Relaxed structures: Hg0.1875Cd0.8125Se/ZnTe on CdSe(001)

Each layer is strained to the substrate's lattice, and an alloy is one quasirandom cell.

Bulk Hg0.1875Cd0.8125Se, strained in its (001) plane (Hg0.1875Cd0.8125Se), relaxed in r2SCAN+rVV10:
{"group": "Pmm2", "cell": {"a": 8.648, "b": 8.648, "c": 12.275}, "sites": [["Cd", "1a", 0, 0, 0.0629], ["Cd", "1c", 0.5, 0, 0.0625], ["Cd", "1c", 0.5, 0, 0.5621], ["Cd", "1d", 0.5, 0.5, 0.0621], ["Cd", "1d", 0.5, 0.5, 0.5622], ["Cd", "4i", 0.2505, 0.25, 0.8128], ["Cd", "4i", 0.251, 0.2495, 0.3122], ["Hg", "1a", 0, 0, 0.5626], ["Hg", "1b", 0, 0.5, 0.0624], ["Hg", "1b", 0, 0.5, 0.5627], ["Se", "2e", 0.2502, 0, 0.1873], ["Se", "2e", 0.2518, 0, 0.6884], ["Se", "2f", 0.2518, 0.5, 0.6885], ["Se", "2f", 0.2519, 0.5, 0.1883], ["Se", "2g", 0, 0.2482, 0.9366], ["Se", "2g", 0, 0.25, 0.4355], ["Se", "2h", 0.5, 0.2499, 0.9379], ["Se", "2h", 0.5, 0.2499, 0.4377]]}

A superlattice of the two layers (20 Cd, 4 Hg, 24 Se, 24 Te and 24 Zn atoms), relaxed in r2SCAN:
96
Lattice="8.6479 0 0 0 8.6479 0 0 0 36.5911" pbc="T T T"
Hg 0 0 0.724
Cd 4.324 0 0.772
Cd 0 4.324 0.791
Cd 4.324 4.324 0.768
Se 2.168 0 2.31
Se 6.48 0 2.31
Se 2.168 4.324 2.308
Se 6.48 4.324 2.308
Cd 2.17 2.161 3.841
Cd 6.478 2.161 3.841
Cd 2.17 6.487 3.841
Cd 6.478 6.487 3.841
Se 0 2.162 5.354
Se 4.324 2.162 5.379
Se 0 6.486 5.354
Se 4.324 6.486 5.379
Hg 0 0 6.92
Cd 4.324 0 6.908
Hg 0 4.324 6.919
Cd 4.324 4.324 6.907
Se 2.179 0 8.463
Se 6.469 0 8.463
Se 2.179 4.324 8.461
Se 6.469 4.324 8.461
Cd 2.165 2.162 9.991
Cd 6.483 2.162 9.991
Cd 2.165 6.486 9.991
Cd 6.483 6.486 9.991
Se 0 2.177 11.513
Se 4.324 2.163 11.529
Se 0 6.471 11.513
Se 4.324 6.485 11.529
Hg 0 0 13.062
Cd 4.324 0 13.054
Cd 0 4.324 13.066
Cd 4.324 4.324 13.062
Se 2.178 0 14.61
Se 6.47 0 14.61
Se 2.162 4.324 14.597
Se 6.486 4.324 14.597
Cd 2.162 2.166 16.134
Cd 6.486 2.166 16.134
Cd 2.162 6.482 16.134
Cd 6.486 6.482 16.134
Se 0 2.163 17.679
Se 4.324 2.163 17.681
Se 0 6.485 17.679
Se 4.324 6.485 17.681
Zn 0 0 18.953
Zn 4.324 0 18.954
Zn 0 4.324 18.955
Zn 4.324 4.324 18.956
Te 2.162 0 20.46
Te 6.486 0 20.46
Te 2.161 4.324 20.461
Te 6.486 4.324 20.461
Zn 2.162 2.162 21.973
Zn 6.486 2.162 21.973
Zn 2.162 6.486 21.973
Zn 6.486 6.486 21.973
Te 0 2.162 23.488
Te 4.324 2.162 23.488
Te 0 6.486 23.488
Te 4.324 6.486 23.488
Zn 0 0 25.004
Zn 4.324 0 25.004
Zn 0 4.324 25.004
Zn 4.324 4.324 25.004
Te 2.162 0 26.517
Te 6.486 0 26.517
Te 2.162 4.324 26.518
Te 6.486 4.324 26.518
Zn 2.162 2.162 28.033
Zn 6.486 2.162 28.033
Zn 2.162 6.486 28.033
Zn 6.486 6.486 28.033
Te 0 2.162 29.545
Te 4.324 2.161 29.545
Te 0 6.486 29.545
Te 4.324 6.487 29.545
Zn 0 0 31.06
Zn 4.324 0 31.061
Zn 0 4.324 31.058
Zn 4.324 4.324 31.057
Te 2.161 0 32.572
Te 6.487 0 32.572
Te 2.163 4.324 32.569
Te 6.485 4.324 32.569
Zn 2.166 2.162 34.087
Zn 6.482 2.162 34.087
Zn 2.166 6.486 34.087
Zn 6.482 6.486 34.087
Te 0 2.186 35.576
Te 4.324 2.161 35.587
Te 0 6.462 35.576
Te 4.324 6.487 35.587
